Relaxed structures from a DFT study of one Sb atom on free-standing monolayer InSe with one Se vacancy in the upper face

They can include metastable forms and reference structures, such as a clean host or a free molecule. Learned potentials proposed many of the starting structures, and made any amorphous part.

A slab (In32SbSe31, net moment 1 μB), relaxed in r2SCAN+rVV10:
64
Lattice="16.0297 0 0 -8.0149 13.8821 0 0 0 19" pbc="T T F"
Se 12.004 -0.001 6.615
Se 5.964 3.444 6.58
Se 9.973 3.45 6.566
Se 1.954 3.453 6.584
Se 13.993 3.452 6.579
Se -0.027 6.934 6.58
Se 3.971 6.92 6.583
Se 7.972 6.914 6.566
Se 11.998 6.928 6.556
Se -2.024 10.394 6.58
Se 1.986 10.403 6.581
Se 6 10.398 6.616
Se 9.985 10.394 6.579
Se -4.048 13.849 6.584
Se 7.939 13.84 6.591
Se -0.038 13.864 6.582
In 1.936 1.119 7.815
In 7.973 4.604 7.847
In 11.98 4.614 7.829
In 9.985 8.07 7.829
In 5.968 1.131 7.854
In 9.979 1.144 7.857
In 13.997 1.163 7.919
In -0.048 4.623 7.857
In 3.963 4.605 7.854
In -2.037 8.08 7.854
In 1.976 8.09 7.858
In 5.979 8.073 7.857
In -4.036 11.531 7.857
In -0.022 11.55 7.858
In 8.005 11.543 7.919
In 3.985 11.557 7.867
In 1.894 1.095 10.602
In 5.963 1.132 10.641
In 9.979 1.151 10.642
In -0.051 4.638 10.643
In 3.961 4.6 10.641
In 7.964 4.599 10.635
In 11.96 4.634 10.611
In 9.992 8.043 10.611
In -2.035 8.081 10.643
In 1.983 8.1 10.645
In 5.986 8.068 10.642
In -4.025 11.521 10.643
In -0.01 11.552 10.645
In 4.005 11.569 10.647
In 14.081 1.212 10.716
In 8.089 11.591 10.716
Se 12.001 0.007 11.906
Se 1.939 3.419 11.897
Se 5.958 3.441 11.919
Se 9.974 3.463 11.912
Se 13.952 3.553 11.929
Se -0.019 6.946 11.921
Se 3.971 6.914 11.924
Se 7.985 6.909 11.912
Se 11.99 6.924 11.912
Se 10.052 10.308 11.929
Se -2.009 10.395 11.921
Se 2 10.411 11.925
Se 6.005 10.392 11.906
Se -4.086 13.854 11.897
Se -0.043 13.866 11.924
Sb 7.921 13.829 12.444

A slab (In32SbSe31, net moment 1 μB), relaxed in r2SCAN+rVV10:
64
Lattice="16.0297 0 0 -8.0149 13.8821 0 0 0 19" pbc="T T F"
Sb -1.045 1.871 5.873
Se 2.064 3.523 7.604
Se 3.956 13.865 7.615
Se -0.091 0.191 7.677
Se 9.959 3.441 7.66
Se 6.008 3.481 7.696
Se 0.013 6.942 7.668
Se 11.994 6.942 7.694
Se 4.027 6.951 7.726
Se 8.002 6.966 7.69
Se -2.037 10.389 7.684
Se 1.983 10.405 7.677
Se 5.976 10.441 7.722
Se 9.966 10.474 7.725
Se -4.003 13.873 7.65
Se -0.036 13.855 7.689
Se -1.935 3.477 7.756
In 9.993 1.11 8.948
In 2.051 1.235 8.946
In 11.887 4.635 8.95
In 5.988 1.155 8.954
In 4.016 4.633 8.998
In 0.145 4.666 8.977
In 7.99 4.652 8.968
In -1.998 8.079 8.958
In 2.005 8.109 8.967
In 6.012 8.127 8.998
In 9.988 8.141 8.97
In -0.029 11.536 8.962
In -4.015 11.587 8.984
In 3.945 11.594 8.984
In 7.942 11.596 9.051
In 13.81 1.113 9.16
In 10.026 1.141 11.737
In 6.009 1.155 11.739
In -1.967 8.042 11.74
In 1.921 0.842 11.765
In 0.057 4.522 11.758
In 12.076 4.542 11.751
In 4.01 4.573 11.788
In 8.018 4.668 11.755
In 2.011 8.062 11.752
In 6.062 8.207 11.784
In 9.995 8.179 11.757
In -3.965 11.548 11.776
In 0.011 11.527 11.751
In 3.993 11.581 11.779
In 8.11 12.279 11.827
In 14.165 0.83 11.964
Se 6.161 10.618 12.91
Se 2.004 3.262 12.988
Se 14.078 3.334 12.978
Se 6.049 3.461 13.039
Se 10.024 3.467 12.996
Se 0.023 6.85 13.014
Se 4.044 6.946 13.008
Se 12.018 6.905 12.956
Se 8.029 6.977 13.047
Se -1.976 10.342 13.031
Se 2.008 10.365 13.038
Se -6.075 10.534 12.957
Se -0.003 13.859 12.994
Se -3.941 13.847 13.068
Se 3.911 13.85 13.127

A slab (In32SbSe31, net moment 1 μB), relaxed in r2SCAN+rVV10:
64
Lattice="16.0297 0 0 -8.0149 13.8821 0 0 0 19" pbc="T T F"
Sb 16.026 0.001 5.659
Se -5.972 10.406 7.844
Se 5.967 10.406 7.843
Se -3.984 6.963 7.942
Se 3.98 6.963 7.942
Se 8.013 6.956 7.939
Se -2.01 10.477 7.937
Se 2.006 10.477 7.937
Se 3.983 0.058 7.956
Se 8.013 0.066 7.981
Se 12.043 0.058 7.956
Se -1.979 3.51 7.96
Se 1.976 3.51 7.96
Se 5.996 3.503 7.964
Se 10.03 3.503 7.964
Se -0.002 6.99 7.956
Se 8.014 13.834 8.212
In 3.99 4.664 9.235
In 8.013 4.651 9.229
In 12.037 4.664 9.235
In 5.992 8.124 9.189
In 10.034 8.124 9.189
In -2.001 8.164 9.219
In 1.998 8.164 9.22
In -4.04 11.603 9.209
In -0.002 11.615 9.224
In 4.036 11.603 9.209
In 5.994 1.195 9.254
In 10.032 1.195 9.254
In -0.002 4.691 9.275
In 8.012 11.278 9.302
In 2.114 1.276 9.376
In 13.912 1.276 9.376
In 5.897 1.201 12.047
In 10.129 1.201 12.047
In 8.013 4.64 12.014
In 3.969 4.66 12.025
In 12.057 4.66 12.024
In -2.019 8.208 12.005
In 2.015 8.208 12.006
In 6.029 8.17 11.981
In 9.997 8.17 11.981
In -4.088 11.646 12.001
In -0.002 11.649 12.005
In 4.084 11.646 12.001
In 1.505 1.185 12.143
In 14.52 1.185 12.141
In -0.002 4.758 12.073
In 8.012 11.853 12.113
Se 3.759 0.093 13.227
Se 12.267 0.093 13.227
Se -4.014 7.009 13.249
Se 4.01 7.009 13.25
Se 8.013 6.975 13.249
Se 8.013 0.088 13.252
Se 5.987 3.52 13.298
Se 10.04 3.52 13.297
Se -1.973 3.558 13.34
Se 1.969 3.559 13.342
Se -0.002 7.094 13.297
Se -2.04 10.533 13.264
Se 2.036 10.533 13.264
Se 6.038 10.457 13.293
Se 9.987 10.457 13.293

A slab (In32SbSe31, net moment 1 μB), relaxed in r2SCAN+rVV10:
64
Lattice="16.0297 0 0 -8.0149 13.8821 0 0 0 19" pbc="T T F"
Sb -0.013 0.029 5.651
Se -5.972 10.353 7.85
Se 3.981 6.911 7.95
Se 8.014 6.902 7.945
Se -2.009 10.421 7.944
Se 2.006 10.422 7.945
Se 5.968 10.354 7.851
Se 3.984 0.004 7.962
Se 8.015 0.012 7.988
Se 12.048 0.003 7.968
Se -1.978 3.454 7.975
Se 1.977 3.458 7.969
Se 5.998 3.451 7.969
Se 10.032 3.45 7.971
Se -3.983 6.909 7.951
Se -0.002 6.935 7.965
Se 8.016 13.79 8.202
In 3.993 4.613 9.243
In 8.014 4.598 9.236
In 12.037 4.612 9.246
In -2.001 8.11 9.229
In 1.997 8.11 9.229
In 5.994 8.071 9.194
In 10.033 8.071 9.195
In -4.038 11.548 9.214
In 4.035 11.546 9.217
In -0.002 11.56 9.231
In 5.996 1.143 9.258
In 10.033 1.142 9.261
In 0 4.638 9.286
In 8.013 11.236 9.3
In 2.114 1.223 9.38
In 13.919 1.219 9.387
In 3.972 4.61 12.032
In 8.013 4.587 12.021
In 12.055 4.607 12.035
In 6.029 8.116 11.986
In 9.994 8.119 11.987
In -2.02 8.155 12.015
In 2.012 8.154 12.015
In -4.09 11.592 12.005
In -0.005 11.595 12.012
In 4.079 11.589 12.008
In 1.509 1.137 12.147
In 5.896 1.15 12.052
In 10.128 1.149 12.053
In -0.003 4.706 12.084
In 8.003 11.808 12.113
In 14.527 1.12 12.152
Se 3.758 0.041 13.23
Se 12.265 0.038 13.231
Se 8.011 0.036 13.257
Se -1.974 3.5 13.347
Se 1.972 3.509 13.349
Se 5.987 3.467 13.306
Se 10.038 3.466 13.307
Se 8.012 6.921 13.257
Se -4.018 6.958 13.258
Se -0.004 7.042 13.308
Se 4.011 6.959 13.258
Se 6.039 10.404 13.296
Se 9.977 10.411 13.292
Se -2.044 10.482 13.272
Se 2.031 10.479 13.274

A slab (In32SbSe31, net moment 1 μB), relaxed in r2SCAN+rVV10:
64
Lattice="16.0297 0 0 -8.0149 13.8821 0 0 0 19" pbc="T T F"
Sb -0.057 0.318 5.643
Se 1.995 3.474 7.881
Se 5.987 3.462 7.947
Se 9.977 3.462 7.948
Se 13.968 3.471 7.885
Se -0.033 6.902 7.929
Se -2.044 10.382 7.946
Se 1.979 10.382 7.945
Se -4.005 13.842 7.884
Se -0.031 13.846 7.936
Se 3.943 13.843 7.89
Se 3.995 6.94 7.961
Se 11.969 6.94 7.961
Se 7.982 6.953 7.963
Se 5.993 10.429 7.991
Se 9.971 10.431 7.991
Se -0.033 0.066 8.186
In 5.987 1.132 9.198
In 9.978 1.133 9.2
In -0.033 4.576 9.185
In 3.976 4.621 9.217
In 7.982 4.632 9.227
In 11.987 4.622 9.219
In -2.026 8.068 9.218
In 1.961 8.068 9.218
In -0.032 11.528 9.219
In 13.779 1.25 9.317
In 2.188 1.251 9.311
In 5.982 8.101 9.258
In 9.982 8.102 9.256
In -4.022 11.568 9.251
In 3.956 11.566 9.253
In 7.982 11.457 9.399
In 5.974 1.133 11.988
In 9.991 1.133 11.99
In -0.032 4.477 11.973
In 3.943 4.54 12.011
In 12.022 4.542 12.013
In 7.983 4.649 12.012
In -2.021 8.023 12.002
In 1.956 8.023 12.002
In 6.011 8.175 12.048
In 9.953 8.177 12.047
In -4.017 11.542 12.047
In -0.033 11.511 12.007
In 3.95 11.539 12.049
In 1.874 0.803 12.109
In 14.092 0.802 12.113
In 7.98 12.222 12.125
Se 1.942 3.264 13.228
Se 14.025 3.264 13.229
Se -0.033 6.803 13.249
Se 3.991 6.901 13.248
Se 11.973 6.903 13.249
Se 6.068 10.546 13.243
Se 9.893 10.55 13.24
Se -0.033 13.845 13.245
Se 5.989 3.447 13.265
Se 9.977 3.447 13.268
Se 7.983 6.956 13.311
Se -2.022 10.33 13.286
Se 1.953 10.328 13.287
Se -3.948 13.829 13.355
Se 3.883 13.827 13.357

A slab (In32SbSe31, net moment 1 μB), relaxed in r2SCAN+rVV10:
64
Lattice="16.0297 0 0 -8.0149 13.8821 0 0 0 19" pbc="T T F"
Se 5.867 10.27 6.311
Se 3.809 13.829 6.308
Se -1.995 3.564 6.441
Se -5.927 10.374 6.442
Se 7.837 13.783 6.377
Se 9.984 3.471 6.55
Se 7.997 6.913 6.549
Se 12.02 6.94 6.513
Se 1.917 10.363 6.539
Se 7.866 0.008 6.627
Se 3.939 6.81 6.626
Se -0.012 6.89 6.62
Se -2.055 10.429 6.621
Se 5.944 3.432 6.676
Se 3.859 0.026 6.823
Se 1.951 3.331 6.82
In 13.807 1.166 7.534
In 7.915 11.379 7.535
In 3.981 11.555 7.665
In 9.966 1.129 7.777
In 12.023 4.629 7.782
In -2.031 8.084 7.838
In 5.959 8.068 7.775
In 10.02 8.098 7.781
In 1.668 0.965 7.939
In -0.064 4.599 7.945
In 7.992 4.616 7.855
In 1.98 8.076 7.87
In -4.065 11.528 7.947
In -0.031 11.56 7.871
In 5.935 1.16 8.019
In 3.972 4.56 8.018
In 13.985 1.32 10.293
In 8.136 11.456 10.293
Sb 0.609 0.354 10.501
In 4.086 11.616 10.461
In 10.119 1.161 10.562
In 8.045 4.646 10.637
In 12.059 4.669 10.574
In -1.974 8.116 10.618
In 2.045 8.129 10.649
In 10.071 8.111 10.573
In 6.064 8.186 10.561
In 0.057 4.622 10.744
In -3.983 11.622 10.746
In 0.047 11.591 10.65
In 6.083 1.185 10.801
In 4.067 4.678 10.799
Se 12.201 0.032 11.753
Se 10.078 3.475 11.846
Se 8.046 6.993 11.846
Se 2.123 10.481 11.843
Se 6.127 10.553 11.752
Se 8.179 0.02 11.923
Se 14.012 3.441 11.866
Se -3.984 6.956 11.886
Se 0.02 6.999 11.92
Se 4.106 7.075 11.921
Se -1.942 10.401 11.922
Se 9.985 10.416 11.867
Se 6.096 3.521 12.031
Se 2.071 3.873 12.305
Se -3.625 13.741 12.307
In 2.121 1.225 12.692

A slab (In32SbSe31, net moment 1 μB), relaxed in r2SCAN+rVV10:
64
Lattice="16.0297 0 0 -8.0149 13.8821 0 0 0 19" pbc="T T F"
Se 8.01 13.654 6.178
Se -5.87 10.194 6.396
Se 5.861 10.19 6.393
Se 8.013 6.856 6.719
Se -1.938 10.298 6.682
Se 1.934 10.298 6.68
Se -0.001 13.837 6.695
Se 5.979 3.455 6.84
Se 10.048 3.455 6.84
Se -4.009 13.841 6.817
Se 4.007 13.842 6.825
Se -0.002 6.756 6.942
Se 3.941 6.774 6.853
Se 12.083 6.775 6.851
Se 1.946 3.35 7.001
Se 14.08 3.358 7.002
In 8.008 11.317 7.453
In 1.783 0.863 7.865
In 14.245 0.874 7.864
In 5.987 8.046 7.933
In 10.038 8.046 7.933
In -4.018 11.401 7.855
In 4.014 11.398 7.858
In -0.001 11.528 7.99
In 6.059 1.115 8.052
In 9.968 1.117 8.056
In 8.014 4.6 8.08
In -1.99 8.047 8.086
In 1.985 8.049 8.085
In 3.978 4.507 8.219
In 12.044 4.512 8.223
In 0.001 4.507 8.37
Sb 0.005 0.648 10.072
In 8.011 11.644 10.215
In -4.063 11.605 10.625
In 4.055 11.606 10.628
In 6.034 8.219 10.72
In 9.994 8.216 10.72
In 6.092 1.258 10.842
In 9.943 1.254 10.845
In -0.002 11.64 10.788
In 8.016 4.707 10.869
In -2.023 8.205 10.863
In 2.017 8.205 10.862
In 3.977 4.645 11.005
In 12.053 4.642 11.011
Se 3.679 0.274 11.24
Se 12.355 0.272 11.24
In -0.006 4.693 11.167
Se 6.157 10.629 11.844
Se 9.867 10.629 11.841
Se 8.013 7.067 12.044
Se -2.08 10.579 12.046
Se 2.074 10.577 12.048
Se -4.08 7.084 12.088
Se 4.076 7.084 12.086
Se 8.015 0.014 12.175
Se 6.053 3.513 12.195
Se 9.974 3.512 12.197
Se -0.003 7.159 12.192
Se -2.039 3.821 12.589
Se 2.037 3.843 12.6
In 1.552 1.174 12.739
In 14.465 1.134 12.822

A slab (In32SbSe31, net moment 1 μB), relaxed in r2SCAN+rVV10:
64
Lattice="16.0297 0 0 -8.0149 13.8821 0 0 0 19" pbc="T T F"
Se 0.301 0.141 5.489
Sb 16.008 0.004 7.881
Se -2.055 3.608 8.05
Se 11.947 0.012 8.11
Se 2.02 3.536 8.09
Se 4.003 6.933 8.149
Se 0.005 6.977 8.111
Se -5.926 10.3 8.055
Se 5.969 10.325 8.104
Se -1.981 10.411 8.113
Se 2.009 10.42 8.117
Se -3.959 13.874 8.101
Se 8.005 0.007 8.152
Se 6.003 3.467 8.161
Se 10 3.475 8.165
Se 8.008 6.92 8.169
Se 12.015 6.942 8.153
In 8.067 11.46 9.23
In 13.952 1.287 9.268
In 2.09 1.226 9.367
In 6.009 1.151 9.433
In 9.99 1.163 9.44
In 4.001 4.634 9.431
In 7.998 4.615 9.45
In 11.998 4.649 9.434
In -0.011 4.657 9.365
In -2 8.108 9.401
In 2.003 8.115 9.404
In 5.998 8.063 9.442
In 10.02 8.069 9.438
In -4 11.552 9.369
In 0.008 11.565 9.405
In 4.017 11.575 9.379
In 14.293 1.075 12.085
In 8.055 11.746 12.062
In 1.581 0.942 12.151
In 5.927 1.146 12.217
In 10.058 1.156 12.223
In -0.016 4.638 12.154
In 3.959 4.566 12.214
In 7.993 4.607 12.239
In 12.03 4.588 12.218
In -2.003 8.106 12.189
In 2.005 8.111 12.191
In 6.024 8.111 12.226
In 9.99 8.111 12.222
In -4.022 11.556 12.156
In 0.006 11.569 12.192
In 4.031 11.58 12.159
Se 3.811 0.002 13.372
Se 12.186 0.028 13.384
Se 1.911 3.328 13.381
Se 14.069 3.386 13.424
Se 6.099 10.509 13.402
Se 9.963 10.479 13.435
Se 7.997 0.004 13.459
Se 5.974 3.449 13.508
Se 10.019 3.461 13.509
Se 0.002 6.939 13.46
Se 3.994 6.923 13.464
Se 8.007 6.933 13.511
Se 12.023 6.937 13.462
Se -2.016 10.426 13.46
Se 2.034 10.434 13.462

A slab (In32SbSe31, net moment 1 μB), relaxed in r2SCAN+rVV10:
64
Lattice="16.0297 0 0 -8.0149 13.8821 0 0 0 19" pbc="T T F"
Se 7.999 12.541 5.981
Sb 0.004 1.116 6.311
Se -1.989 10.438 7.543
Se 1.984 10.437 7.542
Se 3.934 0.021 7.562
Se 8.015 0.031 7.62
Se 12.098 0.02 7.561
Se 5.998 3.491 7.626
Se 10.03 3.491 7.625
Se -2.04 3.634 7.623
Se 2.038 3.635 7.623
Se -4.002 6.932 7.627
Se 3.996 6.929 7.627
Se 8.012 6.894 7.627
Se -0.003 7.041 7.575
Se -5.915 10.25 7.594
Se 5.907 10.242 7.592
In 8.008 11.62 8.457
In 1.776 1.186 8.637
In 14.256 1.185 8.637
In -3.998 11.57 8.812
In -0.002 11.575 8.85
In 3.994 11.568 8.81
In 5.954 1.161 8.854
In 10.078 1.16 8.853
In 8.015 4.601 8.921
In -0.001 4.761 8.869
In 6.006 8.011 8.932
In 10.017 8.015 8.93
In -2.017 8.153 8.868
In 2.013 8.152 8.868
In 4.044 4.669 8.957
In 11.984 4.67 8.955
In 8.013 12.055 11.361
In 1.716 1.021 11.48
In 14.312 1.02 11.482
In 5.953 1.18 11.64
In 10.074 1.181 11.639
In -0.002 4.679 11.639
In -3.997 11.589 11.58
In -0.001 11.574 11.639
In 3.994 11.588 11.579
In 3.998 4.616 11.73
In 8.014 4.63 11.717
In 12.028 4.616 11.729
In -2.01 8.135 11.663
In 2.007 8.134 11.662
In 6.047 8.111 11.698
In 9.978 8.113 11.696
Se 6.156 10.583 12.686
Se 9.869 10.585 12.686
Se 3.832 0.042 12.792
Se 12.194 0.041 12.792
Se 1.929 3.336 12.829
Se 14.097 3.336 12.829
Se 8.014 0.027 12.875
Se -0.002 6.975 12.947
Se -2.027 10.457 12.933
Se 2.024 10.456 12.932
Se 6.004 3.455 12.988
Se 10.024 3.455 12.987
Se 8.013 6.944 13.019
Se -4.002 6.974 12.965
Se 3.997 6.972 12.967

A slab (In32SbSe31, net moment 1 μB), relaxed in r2SCAN+rVV10:
64
Lattice="16.0297 0 0 -8.0149 13.8821 0 0 0 19" pbc="T T F"
Sb 15.212 1.032 5.977
Se -7.027 13.235 6.658
Se 1.926 3.41 7.497
Se 0.004 6.964 7.528
Se -1.92 10.378 7.548
Se 2.008 10.42 7.528
Se 6 10.454 7.5
Se 8.05 0.026 7.61
Se 11.898 0.054 7.602
Se 5.999 3.474 7.588
Se 9.948 3.529 7.647
Se 13.838 3.703 7.631
Se 3.995 6.934 7.583
Se 8.013 6.96 7.605
Se 11.991 6.979 7.618
Se -5.89 10.28 7.597
Se -3.78 13.855 7.575
In 14.125 1.191 8.54
In 2.003 0.972 8.576
In 8.098 11.635 8.607
In 3.94 4.578 8.802
In -0.038 4.654 8.789
In 1.987 8.121 8.822
In 6.002 8.145 8.819
In -3.905 11.527 8.821
In 3.99 11.599 8.797
In 6.099 1.192 8.92
In 9.979 1.222 8.93
In 7.941 4.669 8.913
In -1.989 8.087 8.856
In 10.013 8.057 8.947
In 0.037 11.579 8.85
In 11.877 4.741 8.975
In 1.644 0.898 11.425
In 14.239 1.064 11.402
In 8.046 12.011 11.448
In -0.026 4.642 11.56
In 3.946 4.565 11.593
In 1.984 8.12 11.609
In 6.03 8.177 11.608
In -3.97 11.56 11.591
In 0.015 11.582 11.645
In 4.001 11.597 11.568
In 5.983 1.188 11.688
In 10.011 1.216 11.703
In 7.957 4.664 11.708
In 11.954 4.654 11.739
In -2.003 8.101 11.652
In 9.976 8.137 11.714
Se 3.833 0.031 12.749
Se 1.896 3.254 12.705
Se 6.143 10.603 12.731
Se 12.168 0.059 12.77
Se 14.044 3.359 12.774
Se 4.002 6.937 12.827
Se 9.915 10.58 12.765
Se 0.01 6.918 12.905
Se -1.991 10.422 12.926
Se 2.041 10.43 12.906
Se 8.004 0.002 12.954
Se 5.937 3.495 12.964
Se 9.955 3.506 13.023
Se -4.012 6.997 12.986
Se 7.959 6.995 12.974

A slab (In32SbSe31, net moment 1 μB), relaxed in r2SCAN+rVV10:
64
Lattice="16.0297 0 0 -8.0149 13.8821 0 0 0 19" pbc="T T F"
Se -2.057 3.669 6.305
Se 2.053 3.669 6.306
Se -0.002 0.202 6.387
Se -3.935 13.832 6.443
Se 3.932 13.831 6.442
Se 8.013 0.005 6.512
Se 6.027 3.503 6.548
Se 10 3.503 6.548
Se -0.002 7.046 6.54
Se 4.086 7.069 6.623
Se 11.94 7.069 6.623
Se -2.047 10.452 6.617
Se 2.043 10.452 6.617
Se 8.013 7.025 6.673
Se 6.106 10.531 6.829
Se 9.92 10.532 6.83
In 2.118 1.345 7.537
In 13.909 1.345 7.536
In -0.002 4.661 7.661
In 6.011 1.159 7.78
In 10.016 1.159 7.78
In 4.005 4.69 7.773
In 12.021 4.69 7.772
In -0.002 11.6 7.836
In 8.013 4.658 7.852
In -2.015 8.135 7.869
In 2.012 8.135 7.869
In -4.001 11.643 7.947
In 3.997 11.642 7.947
In 6.05 8.163 8.019
In 9.977 8.163 8.019
In 8.013 11.955 7.951
In 2.162 1.115 10.295
In 13.866 1.115 10.294
In -0.002 4.539 10.458
Sb 8.014 13.184 10.511
In 6.026 1.108 10.572
In 10.001 1.108 10.572
In 3.956 4.541 10.559
In 12.069 4.541 10.558
In 8.013 4.599 10.635
In -2.003 8.051 10.648
In 1.999 8.051 10.648
In -0.002 11.532 10.616
In -4.042 11.526 10.748
In 4.039 11.526 10.748
In 5.999 8.024 10.801
In 10.028 8.024 10.801
Se 1.939 3.307 11.753
Se 14.087 3.307 11.752
Se 5.983 3.421 11.841
Se 10.044 3.421 11.841
Se -0.002 6.808 11.835
Se 3.986 0.033 11.868
Se 12.041 0.033 11.867
Se 3.94 6.792 11.921
Se 12.086 6.792 11.921
Se -1.966 10.367 11.923
Se 1.962 10.367 11.923
Se -0.001 13.855 11.881
Se 8.013 6.845 12.034
Se -5.697 10.153 12.31
Se 5.694 10.153 12.31
In 8.013 11.432 12.695

A slab (In32SbSe31, net moment 1 μB), relaxed in r2SCAN+rVV10:
64
Lattice="16.0297 0 0 -8.0149 13.8821 0 0 0 19" pbc="T T F"
Se 3.994 0.001 6.829
Se 12.018 0 6.829
Se 1.987 3.472 6.829
Se 5.999 3.474 6.789
Se 10.012 3.473 6.788
Se 14.022 3.473 6.83
Se -0.009 6.937 6.828
Se 3.992 6.95 6.787
Se 8.007 6.949 6.789
Se -4.008 6.95 6.787
Se -2.019 10.419 6.829
Se 2 10.419 6.827
Se 6 10.422 6.826
Se 10.01 10.422 6.826
Se -0.009 13.879 6.785
Se 16.02 0.005 7.016
In 6.015 1.164 8.07
In 9.997 1.163 8.069
In -0.01 4.629 8.117
In 4.004 4.642 8.07
In 8.005 4.632 8.059
In 12.005 4.643 8.07
In -2.017 8.099 8.093
In 2 8.099 8.091
In 5.998 8.091 8.07
In 10.016 8.092 8.07
In -4.019 11.574 8.113
In -0.009 11.58 8.09
In 4 11.573 8.115
In 2.05 1.193 8.167
In 13.959 1.194 8.168
In 8.005 11.506 8.163
In 8.007 4.631 10.845
In 6.043 1.166 10.853
In 9.972 1.165 10.853
In -0.009 4.63 10.904
In 4.022 4.664 10.853
In 11.99 4.664 10.854
In -2.017 8.099 10.879
In 2.001 8.099 10.877
In 5.988 8.068 10.853
In 10.026 8.069 10.854
In -4.02 11.573 10.901
In -0.009 11.579 10.876
In 3.999 11.572 10.903
In 2.121 1.234 10.973
In 13.893 1.232 10.973
In 8.005 11.432 10.968
Se 6.01 3.48 12.126
Se 10.002 3.479 12.127
Se 8.007 6.936 12.125
Se -2.004 10.411 12.15
Se 4.106 0 12.187
Se 8.007 0.004 12.16
Se 11.907 -0.001 12.188
Sb 16.022 0.005 12.215
Se 2.045 3.57 12.189
Se 13.967 3.569 12.188
Se 3.999 6.946 12.159
Se 12.014 6.946 12.161
Se -0.008 6.956 12.152
Se 5.946 10.328 12.188
Se 10.065 10.328 12.188
Se 1.984 10.41 12.151

A slab (In32SbSe31, net moment 1 μB), relaxed in r2SCAN+rVV10:
64
Lattice="16.0297 0 0 -8.0149 13.8821 0 0 0 19" pbc="T T F"
Sb 14.62 2.252 6.095
Se -2.103 4.624 6.807
Se 8.163 13.54 7.246
Se 1.911 3.424 7.417
Se 5.998 3.446 7.485
Se 10.02 3.431 7.451
Se 4.007 6.911 7.519
Se 8.025 6.914 7.53
Se 0.104 7.16 7.459
Se 6.01 10.315 7.537
Se 2.036 10.424 7.482
Se 10.037 10.352 7.511
Se -1.984 10.472 7.458
Se 4.007 13.746 7.501
Se -3.979 13.858 7.468
Se 0.024 13.88 7.502
Se -4.09 7.106 7.554
In 14.192 1.031 8.55
In 1.914 1.04 8.618
In 12.006 4.693 8.636
In -0.072 4.775 8.557
In 10.077 1.117 8.749
In 3.943 4.566 8.723
In -1.978 8.179 8.735
In 6.016 1.134 8.761
In 8.016 4.587 8.76
In 6.012 8.021 8.823
In 2.079 8.169 8.819
In 4.022 11.492 8.817
In 8.032 11.453 8.796
In -4.005 11.551 8.76
In 0.034 11.563 8.766
In 9.946 8.133 8.879
In 1.72 0.931 11.431
In 14.357 0.894 11.385
In 12.084 4.526 11.437
In -0.055 4.587 11.359
In 5.972 1.126 11.543
In 10.091 1.117 11.527
In 3.974 4.549 11.512
In -1.99 8.109 11.513
In -4.01 11.54 11.548
In 8.018 4.597 11.553
In 2.03 8.088 11.589
In 6.039 8.083 11.612
In 9.956 8.13 11.644
In 0.02 11.537 11.56
In 4.025 11.501 11.589
In 8.021 11.832 11.574
Se 1.883 3.319 12.623
Se 14.092 3.269 12.63
Se 3.865 0.005 12.744
Se -0.01 6.853 12.736
Se 12.043 6.87 12.72
Se 4.185 13.876 12.717
Se 5.992 3.438 12.814
Se 10.073 3.447 12.767
Se 4.007 6.865 12.833
Se -2.003 10.399 12.839
Se 6.099 10.457 12.84
Se 0.02 13.876 12.795
Se 8.007 6.881 12.905
Se 2.006 10.391 12.892
Se -6.061 10.504 12.857

A slab (In32SbSe31, net moment 1 μB), relaxed in r2SCAN+rVV10:
64
Lattice="16.0297 0 0 -8.0149 13.8821 0 0 0 19" pbc="T T F"
Se -2.039 3.637 6.261
Se -1.916 10.378 6.338
Se 1.894 10.387 6.276
Se 11.929 0.079 6.383
Se 1.964 3.428 6.424
Se 3.997 6.949 6.425
Se -3.99 6.963 6.409
Se 8.013 6.963 6.41
Se -4.032 13.881 6.411
Se 7.951 0.02 6.513
Se 5.983 3.494 6.461
Se 9.983 3.525 6.468
Se 0.014 6.957 6.455
Se 7.806 13.789 6.528
Se 5.975 10.476 6.686
Se -5.976 10.451 6.869
In 13.897 1.4 7.646
In 3.731 11.64 7.642
In 1.911 1.069 7.719
In 5.924 1.188 7.745
In 9.975 1.205 7.727
In -0.032 4.618 7.679
In 3.941 4.62 7.704
In 7.976 4.669 7.734
In 12.036 4.662 7.695
In -1.998 8.116 7.706
In 2.012 8.149 7.69
In 0.006 11.545 7.709
In -3.75 11.609 7.712
In 6.007 8.032 7.753
In 10.041 7.997 7.752
Sb 6.815 12.214 8.486
In -6.612 11.681 9.157
In 14.376 1.151 10.432
In 3.885 11.638 10.427
In 1.498 0.941 10.501
In 5.881 1.174 10.536
In 10.079 1.177 10.509
In -0.013 4.626 10.471
In 3.936 4.586 10.499
In 7.987 4.612 10.531
In 12.086 4.578 10.496
In 10.035 7.895 10.519
In 6.036 8.005 10.52
In -1.997 8.12 10.505
In 2.034 8.154 10.487
In 0.047 11.547 10.516
In -3.743 11.659 10.542
Se 6.171 10.561 11.166
Se -5.982 10.404 11.431
Se 7.993 0.018 11.718
Se 12.212 0.052 11.672
Se 1.932 3.366 11.705
Se 0.03 6.955 11.724
Se 3.792 0.042 11.773
Se -1.959 3.444 11.8
Se 5.964 3.482 11.803
Se 10.034 3.488 11.775
Se -3.941 6.893 11.817
Se 3.983 6.928 11.783
Se 8.009 6.905 11.881
Se -1.899 10.387 11.887
Se 2.025 10.426 11.851
In 7.933 12.234 12.739
